Relaxed structures: F-43m BeTe(110) on I41/amd BaCu2O2(101)

6 cells of BeTe(110) on 4 of BaCu2O2(101), with [001] along [010]; the film is strained by +0.9% and −3.7% in the plane and +0.4% along its normal. The learned potential PET-MAD placed the film on the substrate, for up to three pairs of terminations. DFT then relaxed up to 6 Å on each side of the interface, with the rest of the substrate held and the rest of the film rigid, and the same atoms of each slab alone.

The interface (32 Ba, 60 Be, 64 Cu, 64 O and 60 Te atoms), relaxed in r2SCAN+rVV10:
280
Lattice="-11.3854 0 0 5.6927 -11.5303 0 0 0 53.76" pbc="T T F"
Ba 3.195 -6.69 7.115
Ba -5.344 -0.925 7.115
Ba -3.061 -6.689 7.192
Ba -0.215 -0.923 7.192
O -0.283 -6.621 7.284
O -8.822 -0.856 7.284
O -5.725 -6.583 7.368
O -2.879 -0.818 7.368
Cu 0.008 -8.385 7.677
Cu -8.531 -2.62 7.677
O -2.846 -8.646 8.797
O 2.851 -8.586 8.752
O 0.001 -2.881 8.797
O -5.688 -2.821 8.752
Cu -1.462 -9.837 8.943
Cu 1.483 -9.782 8.915
Cu 1.385 -4.072 8.943
Cu -7.056 -4.017 8.915
Cu -4.228 -9.805 9.046
Cu 4.218 -9.752 9.038
Cu -4.321 -3.987 9.038
Cu -1.382 -4.04 9.046
Cu -5.692 -6.692 9.148
Cu -0.063 -6.432 9.103
Cu -2.845 -0.927 9.148
Cu -8.602 -0.667 9.103
O 0.038 -10.865 9.214
O -8.501 -5.1 9.214
O -5.723 -10.832 9.283
O -2.876 -5.066 9.283
Ba 2.829 -7.052 10.918
Ba -2.827 -7.048 10.934
O 0.041 -6.911 10.91
Ba -5.71 -1.287 10.918
Ba 0.019 -1.283 10.934
O -8.498 -1.146 10.91
O -5.681 -6.945 10.966
O -2.834 -1.179 10.966
Cu -2.833 -10.993 11.575
Cu 2.854 -11.008 11.599
Cu -5.685 -5.243 11.599
Cu 0.013 -5.228 11.575
O -2.846 -9.296 12.228
O 2.846 -9.296 12.228
Ba -5.693 -9.206 12.177
Ba 0 -9.206 12.177
O -5.693 -3.531 12.228
O 0 -3.531 12.228
Ba -8.539 -3.441 12.177
Ba -2.846 -3.441 12.177
O -5.693 -11.476 13.466
O 0 -11.476 13.466
O -8.539 -5.711 13.466
O -2.846 -5.711 13.466
Cu -2.846 -9.594 14.034
Cu 2.846 -9.594 14.034
Cu -7.116 -6.711 14.034
Cu -4.269 -6.711 14.034
Cu -1.423 -6.711 14.034
Cu 1.423 -6.711 14.034
Cu -5.693 -3.829 14.034
Cu 0 -3.829 14.034
Cu -9.962 -0.946 14.034
Cu -7.116 -0.946 14.034
Cu -4.27 -0.946 14.034
Cu -1.423 -0.946 14.034
O -5.693 -7.711 14.601
O 0 -7.711 14.601
O -8.539 -1.946 14.601
O -2.846 -1.946 14.601
O -2.846 -9.891 15.839
O 2.846 -9.891 15.839
O -5.693 -4.126 15.839
O 0 -4.126 15.839
Ba -5.693 -9.981 15.89
Ba 0 -9.981 15.89
Ba -8.539 -4.216 15.89
Ba -2.846 -4.216 15.89
Cu -2.846 -8.188 16.509
Cu 2.846 -8.188 16.509
Cu -5.693 -2.423 16.509
Cu 0 -2.423 16.509
Ba -5.693 -6.396 17.128
Ba 0 -6.396 17.128
Ba -8.539 -0.631 17.128
Ba -2.846 -0.631 17.128
O -2.846 -6.486 17.179
O 2.846 -6.486 17.179
O -5.693 -0.721 17.179
O 0 -0.721 17.179
O -5.693 -8.666 18.416
O 0 -8.666 18.416
O -8.539 -2.901 18.416
O -2.846 -2.901 18.416
Cu -4.27 -9.666 18.984
Cu -1.423 -9.666 18.984
Cu 1.423 -9.666 18.984
Cu 4.269 -9.666 18.984
Cu -2.846 -6.783 18.984
Cu 2.846 -6.783 18.984
Cu -7.116 -3.901 18.984
Cu -4.269 -3.901 18.984
Cu -1.423 -3.901 18.984
Cu 1.423 -3.901 18.984
Cu -5.693 -1.018 18.984
Cu 0 -1.018 18.984
O -2.846 -10.665 19.552
O 2.846 -10.665 19.552
O -5.693 -4.9 19.552
O 0 -4.9 19.552
O -2.829 -7.137 20.767
O 2.845 -7.032 20.787
O -5.721 -1.326 20.764
O 0.012 -1.22 20.8
Ba -5.67 -7.203 20.914
Ba -0.009 -7.18 20.854
Ba -8.558 -1.383 20.867
Ba -2.849 -1.349 20.87
Cu -2.841 -5.398 21.289
Cu 0.003 -11.151 21.382
Cu -8.586 -5.349 21.473
Cu -5.687 -11.124 21.633
O -2.86 -3.676 21.823
Ba -5.741 -3.608 21.99
O 0.032 -9.479 22.069
Ba -2.849 -9.384 22.089
Ba 2.871 -9.296 22.054
O -8.637 -3.642 22.085
Ba -0.014 -3.537 22.074
O -5.666 -9.475 22.425
O -5.659 -5.829 23.448
O 2.882 -11.399 23.545
Cu -2.969 -3.953 23.615
O -2.846 -11.425 23.714
Cu 0.103 -10.069 23.829
O -0.024 -5.513 23.771
Cu -7.146 -6.755 23.93
Cu -4.174 -6.797 23.923
Cu -8.509 -3.565 23.912
Cu -4.265 -0.926 23.87
Cu -1.37 -0.911 23.936
Cu -7.077 -0.969 23.978
Cu -1.389 -6.69 24.072
Cu 1.476 -6.507 24.058
O -5.639 -2.066 24.123
Cu -9.959 -0.975 24.138
Cu -5.658 -9.773 24.247
O -2.744 -7.879 24.265
O 2.78 -7.762 24.302
O -0.029 -2.062 24.314
Cu 0.221 -8.074 25.216
O -3.078 -4.146 25.373
Ba -5.652 -4.126 25.602
O 0.159 -9.87 25.697
Ba 2.889 -9.913 25.741
O -8.183 -3.518 25.677
Ba -2.412 -9.878 25.783
Ba -0.743 -3.927 25.845
O -5.776 -9.936 26.095
Cu -8.809 -1.959 26.348
Be -5.299 -9.976 27.445
Te -9.785 -0.57 28.197
Te -4.03 -8.084 28.355
Te -4.12 -0.518 28.393
Te 1.557 -8.139 28.478
Te 1.652 -4.393 28.494
Te -3.988 -4.314 28.604
Be 0.399 -10.105 28.955
Be -5.225 -6.244 29.087
Be -5.244 -2.413 29.121
Be 0.491 -2.442 29.093
Be 0.409 -6.247 29.157
Te 4.411 -10.112 30.365
Be -8.538 -0.502 30.406
Te -1.388 -10.119 30.513
Be 2.926 -8.265 30.536
Be -2.867 -8.212 30.487
Be -2.78 -0.42 30.497
Te -7.043 -6.293 30.585
Te -1.388 -6.29 30.643
Be -8.477 -4.371 30.582
Te -7.076 -2.414 30.579
Te -1.333 -2.381 30.589
Be -2.744 -4.322 30.665
Be -5.714 -10.111 32.459
Te -4.205 -8.208 32.537
Te 1.512 -8.204 32.547
Te -9.881 -0.476 32.494
Te -4.182 -0.491 32.527
Be 0.041 -10.114 32.553
Be -5.63 -6.276 32.58
Be 0.07 -6.286 32.599
Te -4.203 -4.33 32.59
Te 1.502 -4.346 32.567
Be -5.644 -2.396 32.579
Be 0.075 -2.4 32.585
Te -1.35 -10.108 34.55
Te 4.343 -10.108 34.55
Be -2.802 -8.187 34.551
Be 2.891 -8.187 34.551
Te -7.042 -6.264 34.55
Te -1.35 -6.264 34.55
Be -8.494 -4.344 34.551
Be -2.802 -4.344 34.551
Te -7.042 -2.421 34.55
Te -1.35 -2.421 34.55
Be -8.494 -0.5 34.551
Be -2.802 -0.5 34.551
Be -5.648 -10.109 36.555
Be 0.045 -10.109 36.555
Te -4.196 -8.186 36.554
Te 1.497 -8.186 36.554
Be -5.648 -6.265 36.555
Be 0.045 -6.265 36.555
Te -4.196 -4.342 36.554
Te 1.497 -4.342 36.554
Be -5.648 -2.422 36.555
Be 0.045 -2.422 36.555
Te -9.889 -0.499 36.554
Te -4.196 -0.499 36.554
Te -1.35 -10.108 38.557
Te 4.343 -10.108 38.557
Be -2.802 -8.187 38.558
Be 2.891 -8.187 38.558
Te -7.042 -6.264 38.557
Te -1.35 -6.264 38.557
Be -8.494 -4.344 38.558
Be -2.802 -4.344 38.558
Te -7.042 -2.421 38.557
Te -1.35 -2.421 38.557
Be -8.494 -0.5 38.558
Be -2.802 -0.5 38.558
Be -5.648 -10.109 40.561
Be 0.045 -10.109 40.561
Te -4.196 -8.186 40.56
Te 1.497 -8.186 40.56
Be -5.648 -6.265 40.561
Be 0.045 -6.265 40.561
Te -4.196 -4.342 40.56
Te 1.497 -4.342 40.56
Be -5.648 -2.422 40.561
Be 0.045 -2.422 40.561
Te -9.889 -0.499 40.56
Te -4.196 -0.499 40.56
Be -2.791 -8.183 42.537
Be 2.902 -8.183 42.537
Be -8.483 -4.34 42.537
Be -2.791 -4.34 42.537
Be -8.483 -0.496 42.537
Be -2.791 -0.496 42.537
Te -1.336 -10.105 42.563
Te 4.356 -10.105 42.563
Te -7.029 -6.261 42.563
Te -1.336 -6.261 42.563
Te -7.029 -2.418 42.563
Te -1.336 -2.418 42.563
Te -4.199 -8.181 44.528
Te 1.494 -8.181 44.528
Te -4.199 -4.338 44.528
Te 1.494 -4.338 44.528
Te -9.892 -0.494 44.528
Te -4.199 -0.494 44.528
Be -5.66 -10.102 44.622
Be 0.033 -10.102 44.622
Be -5.66 -6.258 44.622
Be 0.033 -6.258 44.622
Be -5.66 -2.415 44.622
Be 0.033 -2.415 44.622
Be -2.382 -8.184 46.048
Be 3.311 -8.184 46.048
Be -8.075 -4.34 46.048
Be -2.382 -4.34 46.048
Be -8.075 -0.497 46.048
Be -2.382 -0.497 46.048
Te -1.23 -10.105 46.715
Te 4.462 -10.105 46.715
Te -6.923 -6.261 46.715
Te -1.231 -6.261 46.715
Te -6.923 -2.418 46.715
Te -1.23 -2.418 46.715

The strained slab of F-43m BeTe(110) alone (60 Be and 60 Te atoms), relaxed in r2SCAN+rVV10:
120
Lattice="-11.3854 0 0 5.6927 -11.5303 0 0 0 32" pbc="T T F"
Te -4.068 -8.168 6.842
Te 1.623 -8.165 6.841
Te -4.071 -4.325 6.843
Te 1.625 -4.323 6.842
Te -9.761 -0.482 6.841
Te -4.069 -0.478 6.843
Be -5.219 -10.091 7.507
Be 0.472 -10.088 7.508
Be -5.221 -6.248 7.508
Be 0.472 -6.245 7.508
Be -5.22 -2.402 7.508
Be 0.473 -2.403 7.509
Be -2.806 -8.162 8.934
Be 2.887 -8.164 8.935
Be -8.499 -4.32 8.935
Be -2.808 -4.32 8.935
Be -8.499 -0.477 8.934
Be -2.806 -0.477 8.936
Te -1.344 -10.085 9.026
Te 4.348 -10.087 9.024
Te -7.038 -6.242 9.026
Te -1.345 -6.241 9.027
Te -7.038 -2.399 9.027
Te -1.345 -2.4 9.026
Be -5.634 -10.089 11.018
Be 0.06 -10.087 11.018
Te -4.179 -8.167 10.99
Te 1.514 -8.165 10.991
Be -5.634 -6.245 11.018
Be 0.059 -6.244 11.018
Te -4.181 -4.324 10.992
Te 1.513 -4.324 10.991
Be -5.634 -2.402 11.018
Be 0.059 -2.402 11.018
Te -9.871 -0.481 10.99
Te -4.181 -0.48 10.991
Te -1.344 -10.091 12.995
Te 4.348 -10.091 12.995
Be -2.796 -8.171 12.996
Be 2.896 -8.171 12.996
Te -7.037 -6.248 12.995
Te -1.344 -6.248 12.995
Be -8.489 -4.327 12.996
Be -2.796 -4.327 12.996
Te -7.037 -2.404 12.995
Te -1.344 -2.404 12.995
Be -8.489 -0.484 12.996
Be -2.796 -0.484 12.996
Be -5.643 -10.092 14.999
Be 0.05 -10.092 14.999
Te -4.191 -8.169 14.998
Te 1.502 -8.169 14.998
Be -5.643 -6.249 14.999
Be 0.05 -6.249 14.999
Te -4.191 -4.326 14.998
Te 1.502 -4.326 14.998
Be -5.643 -2.405 14.999
Be 0.05 -2.405 14.999
Te -9.883 -0.482 14.998
Te -4.191 -0.482 14.998
Te -1.344 -10.091 17.002
Te 4.348 -10.091 17.002
Be -2.796 -8.171 17.002
Be 2.896 -8.171 17.002
Te -7.037 -6.248 17.002
Te -1.344 -6.248 17.002
Be -8.489 -4.327 17.002
Be -2.796 -4.327 17.002
Te -7.037 -2.404 17.002
Te -1.344 -2.404 17.002
Be -8.489 -0.484 17.002
Be -2.796 -0.484 17.002
Be -5.643 -10.092 19.006
Be 0.05 -10.092 19.006
Te -4.191 -8.169 19.005
Te 1.502 -8.169 19.005
Be -5.643 -6.249 19.006
Be 0.05 -6.249 19.006
Te -4.191 -4.326 19.005
Te 1.502 -4.326 19.005
Be -5.643 -2.405 19.006
Be 0.05 -2.405 19.006
Te -9.883 -0.482 19.005
Te -4.191 -0.482 19.005
Te -1.331 -10.088 21.008
Te 4.362 -10.088 21.008
Be -2.785 -8.167 20.982
Be 2.908 -8.167 20.982
Te -7.024 -6.245 21.008
Te -1.331 -6.245 21.008
Be -8.478 -4.323 20.982
Be -2.785 -4.323 20.982
Te -7.024 -2.402 21.008
Te -1.331 -2.402 21.008
Be -8.478 -0.48 20.982
Be -2.785 -0.48 20.982
Te -4.194 -8.164 22.972
Te 1.499 -8.164 22.972
Te -4.194 -4.321 22.972
Te 1.499 -4.321 22.972
Te -9.886 -0.478 22.972
Te -4.194 -0.478 22.972
Be -5.655 -10.085 23.066
Be 0.038 -10.085 23.066
Be -5.655 -6.242 23.066
Be 0.038 -6.242 23.066
Be -5.655 -2.399 23.066
Be 0.038 -2.399 23.066
Be -2.377 -8.167 24.493
Be 3.316 -8.167 24.493
Be -8.069 -4.324 24.493
Be -2.377 -4.324 24.493
Be -8.069 -0.48 24.493
Be -2.377 -0.48 24.493
Te -1.225 -10.088 25.159
Te 4.468 -10.088 25.159
Te -6.918 -6.245 25.159
Te -1.225 -6.245 25.159
Te -6.918 -2.401 25.159
Te -1.225 -2.401 25.159
